Relaxed structures: Amm2 BaTiO3(100) on P63/mmc MoSe2(0001)

3 cells of BaTiO3(100) on 5 of MoSe2(0001), with [001] along [1-100]; the film is strained by +0.9% and −2.7% in the plane and +2.1% along its normal. The learned potential PET-MAD placed the film on the substrate, for up to three pairs of terminations. DFT then relaxed up to 6 Å on each side of the interface, with the rest of the substrate held and the rest of the film rigid, and the same atoms of each slab alone.

The strained slab of Amm2 BaTiO3(100) alone (15 Ba, 45 O and 15 Ti atoms), relaxed in r2SCAN+rVV10:
75
Lattice="0 5.733 0 -8.2749 -2.8665 0 0 0 32" pbc="T T F"
O -8.231 -2.472 6.978
O -8.194 0.394 6.976
O -5.473 0.394 6.978
O -2.676 0.394 6.976
O -5.435 3.26 6.977
O -2.714 3.26 6.977
Ti -6.834 -0.812 7.103
Ti -4.075 2.054 7.103
Ti -1.317 4.921 7.103
Ba -4.074 -0.896 8.92
Ba -6.833 1.971 8.92
Ba -1.316 1.971 8.92
O -6.834 -0.957 8.975
O -4.076 1.909 8.975
O -1.317 4.776 8.975
O -8.224 -2.417 10.99
Ti -6.829 -0.81 11.019
O -5.466 0.449 10.991
O -8.202 0.453 10.988
O -2.686 0.453 10.988
Ti -4.071 2.057 11.019
O -5.444 3.32 10.988
O -2.708 3.316 10.991
Ti -1.312 4.923 11.019
O -6.852 -0.929 12.962
Ba -4.054 -0.911 13.007
O -4.093 1.937 12.962
Ba -6.813 1.956 13.007
Ba -1.296 1.956 13.007
O -1.335 4.804 12.962
O -8.257 -2.408 15.004
O -8.263 0.503 15.011
O -5.499 0.459 15.004
O -2.746 0.503 15.011
O -2.741 3.325 15.004
O -5.505 3.369 15.011
Ti -6.761 -0.883 15.065
Ti -4.002 1.983 15.065
Ti -1.244 4.85 15.065
O -6.852 -0.929 17.015
O -4.093 1.937 17.015
O -1.335 4.804 17.015
Ba -4.054 -0.911 17.06
Ba -6.813 1.956 17.06
Ba -1.296 1.956 17.06
O -8.257 -2.408 19.057
Ti -6.761 -0.883 19.118
O -8.263 0.503 19.064
O -5.499 0.459 19.057
O -2.746 0.503 19.064
Ti -4.002 1.983 19.118
O -2.741 3.325 19.057
O -5.505 3.369 19.064
Ti -1.244 4.85 19.118
O -6.849 -0.929 21.052
Ba -4.059 -0.912 21.055
O -4.091 1.938 21.052
Ba -6.817 1.954 21.055
Ba -1.3 1.954 21.055
O -1.332 4.804 21.052
O -8.225 -2.367 23.108
Ti -6.814 -0.915 23.137
O -8.224 0.511 23.108
O -5.467 0.5 23.108
O -2.707 0.511 23.108
Ti -4.056 1.951 23.137
O -5.465 3.378 23.108
O -2.708 3.366 23.108
Ti -1.298 4.818 23.137
O -6.843 -0.928 25.025
Ba -4.069 -0.917 24.989
Ba -6.827 1.949 24.989
O -4.085 1.938 25.025
Ba -1.311 1.949 24.989
O -1.326 4.805 25.025

The interface (15 Ba, 20 Mo, 45 O, 40 Se and 15 Ti atoms), relaxed in r2SCAN+rVV10:
135
Lattice="0 5.733 0 -8.2749 -2.8665 0 0 0 57.6" pbc="T T F"
Se -6.615 -1.911 6.665
Se -8.27 0.955 6.665
Se -4.96 0.955 6.665
Se -1.65 0.955 6.665
Se -3.305 3.822 6.665
Mo -8.272 -0.956 8.319
Mo -4.962 -0.956 8.319
Mo -6.617 1.91 8.319
Mo -3.307 1.91 8.319
Mo -1.652 4.777 8.319
Se -6.617 -1.912 9.968
Se -8.273 0.954 9.968
Se -4.963 0.954 9.968
Se -1.653 0.954 9.968
Se -3.308 3.821 9.968
Se -4.965 -0.956 13.253
Se -6.62 1.911 13.253
Se -3.31 1.911 13.253
Se 0 1.911 13.253
Se -1.655 4.777 13.253
Mo -6.62 -1.911 14.912
Mo -4.965 0.956 14.912
Mo -1.655 0.956 14.912
Mo -3.31 3.822 14.912
Mo 0 3.822 14.912
Se -4.965 -0.956 16.572
Se -6.62 1.911 16.572
Se -3.31 1.911 16.572
Se 0 1.911 16.572
Se -1.655 4.777 16.572
Se -6.62 -1.911 19.816
Se -4.965 0.956 19.816
Se -1.655 0.956 19.816
Se -3.31 3.822 19.816
Se 0 3.822 19.816
Mo -4.965 -0.956 21.475
Mo -6.62 1.911 21.475
Mo -3.31 1.911 21.475
Mo 0 1.911 21.475
Mo -1.655 4.777 21.475
Se -6.62 -1.911 23.135
Se -4.965 0.956 23.135
Se -1.655 0.956 23.135
Se -3.31 3.822 23.135
Se 0 3.822 23.135
Se -4.967 -0.955 26.365
Se -6.622 1.911 26.369
Se -3.311 1.91 26.365
Se 0 1.912 26.368
Se -1.655 4.778 26.365
Mo -6.62 -1.909 28.025
Mo -4.965 0.955 28.024
Mo -1.655 0.956 28.022
Mo -3.312 3.824 28.02
Mo -0.004 3.822 28.025
Se -4.96 -0.956 29.683
Se -6.622 1.903 29.678
Se -3.307 1.92 29.675
Se -0.002 1.905 29.681
Se -1.665 4.782 29.68
O -6.308 0.45 32.924
Ba -3.545 0.493 32.947
O -0.792 0.457 32.924
O -3.551 3.33 32.925
Ba -6.302 3.378 32.943
Ba -0.786 3.369 32.945
O -7.693 -0.982 34.844
O -4.923 -0.978 34.846
Ti -6.297 0.53 34.827
Ti -0.78 0.529 34.826
O -7.681 1.889 34.841
O -4.934 1.884 34.84
O -2.166 1.889 34.841
Ti -3.539 3.394 34.826
O -2.175 4.75 34.844
O -6.318 0.465 36.882
Ba -3.533 0.489 36.872
O -0.801 0.464 36.883
O -3.56 3.33 36.883
Ba -6.292 3.357 36.872
Ba -0.775 3.356 36.872
O -7.72 -1.006 38.831
O -4.968 -0.963 38.838
O -7.726 1.904 38.838
O -4.962 1.86 38.831
O -2.209 1.904 38.838
O -2.204 4.727 38.831
Ti -6.223 0.518 38.892
Ti -0.707 0.518 38.892
Ti -3.465 3.385 38.892
O -6.315 0.472 40.842
O -0.798 0.472 40.842
O -3.556 3.338 40.842
Ba -3.518 0.491 40.886
Ba -6.276 3.357 40.886
Ba -0.759 3.357 40.886
O -7.72 -1.006 42.884
O -4.968 -0.963 42.891
Ti -6.223 0.518 42.945
Ti -0.707 0.518 42.945
O -7.726 1.904 42.891
O -4.962 1.86 42.884
O -2.209 1.904 42.891
Ti -3.465 3.385 42.945
O -2.204 4.727 42.884
O -6.315 0.472 44.895
Ba -3.518 0.491 44.939
O -0.798 0.472 44.895
O -3.556 3.338 44.895
Ba -6.276 3.357 44.939
Ba -0.759 3.357 44.939
O -7.73 -0.981 46.906
O -4.97 -0.929 46.908
Ti -6.207 0.481 46.914
Ti -0.69 0.481 46.914
O -7.729 1.938 46.908
O -4.972 1.885 46.906
O -2.212 1.938 46.908
Ti -3.448 3.348 46.914
O -2.213 4.752 46.906
O -6.325 0.479 48.902
O -0.808 0.479 48.902
O -3.566 3.345 48.902
Ba -3.511 0.481 48.986
Ba -6.269 3.347 48.986
Ba -0.753 3.347 48.986
Ti -6.187 0.481 50.803
Ti -0.67 0.481 50.803
Ti -3.429 3.347 50.803
O -7.78 -0.995 50.918
O -5.022 -0.914 50.918
O -5.022 1.871 50.918
O -7.781 1.953 50.918
O -2.264 1.953 50.918
O -2.264 4.738 50.918

The strained slab of Amm2 BaTiO3(100) alone (15 Ba, 45 O and 15 Ti atoms), relaxed in r2SCAN+rVV10:
75
Lattice="0 5.733 0 -8.2749 -2.8665 0 0 0 32" pbc="T T F"
O -6.307 0.453 7.005
Ba -3.542 0.491 7.039
O -0.79 0.454 7.005
O -3.549 3.321 7.005
Ba -6.301 3.361 7.039
Ba -0.784 3.358 7.04
O -7.691 -0.987 8.923
O -4.922 -0.981 8.923
Ti -6.295 0.519 8.912
Ti -0.778 0.519 8.912
O -7.68 1.885 8.922
O -4.932 1.88 8.923
O -2.164 1.885 8.922
Ti -3.537 3.385 8.911
O -2.174 4.747 8.923
O -6.316 0.46 10.963
Ba -3.53 0.484 10.957
O -0.799 0.46 10.963
O -3.558 3.326 10.963
Ba -6.288 3.351 10.957
Ba -0.772 3.351 10.957
O -7.718 -1.012 12.912
O -4.965 -0.968 12.918
O -7.724 1.899 12.918
O -4.96 1.855 12.912
O -2.207 1.899 12.918
O -2.202 4.721 12.912
Ti -6.221 0.513 12.973
Ti -0.705 0.513 12.973
Ti -3.463 3.38 12.973
O -6.313 0.467 14.923
O -0.796 0.467 14.923
O -3.554 3.333 14.923
Ba -3.515 0.485 14.967
Ba -6.274 3.352 14.967
Ba -0.757 3.352 14.967
O -7.718 -1.012 16.965
O -4.965 -0.968 16.971
Ti -6.221 0.513 17.026
Ti -0.705 0.513 17.026
O -7.724 1.899 16.971
O -4.96 1.855 16.965
O -2.207 1.899 16.971
Ti -3.463 3.38 17.026
O -2.202 4.721 16.965
O -6.313 0.467 18.976
Ba -3.515 0.485 19.02
O -0.796 0.467 18.976
O -3.554 3.333 18.976
Ba -6.274 3.352 19.02
Ba -0.757 3.352 19.02
O -7.728 -0.987 20.987
O -4.968 -0.934 20.989
Ti -6.205 0.476 20.995
Ti -0.688 0.476 20.995
O -7.727 1.932 20.989
O -4.97 1.88 20.987
O -2.21 1.932 20.989
Ti -3.446 3.343 20.995
O -2.211 4.746 20.987
O -6.323 0.474 22.983
O -0.806 0.474 22.983
O -3.564 3.34 22.983
Ba -3.509 0.476 23.067
Ba -6.267 3.342 23.067
Ba -0.751 3.342 23.067
Ti -6.185 0.475 24.884
Ti -0.668 0.475 24.884
Ti -3.426 3.342 24.884
O -7.778 -1 24.999
O -5.02 -0.919 24.999
O -7.779 1.947 24.999
O -5.02 1.866 24.999
O -2.262 1.947 24.999
O -2.262 4.733 24.999
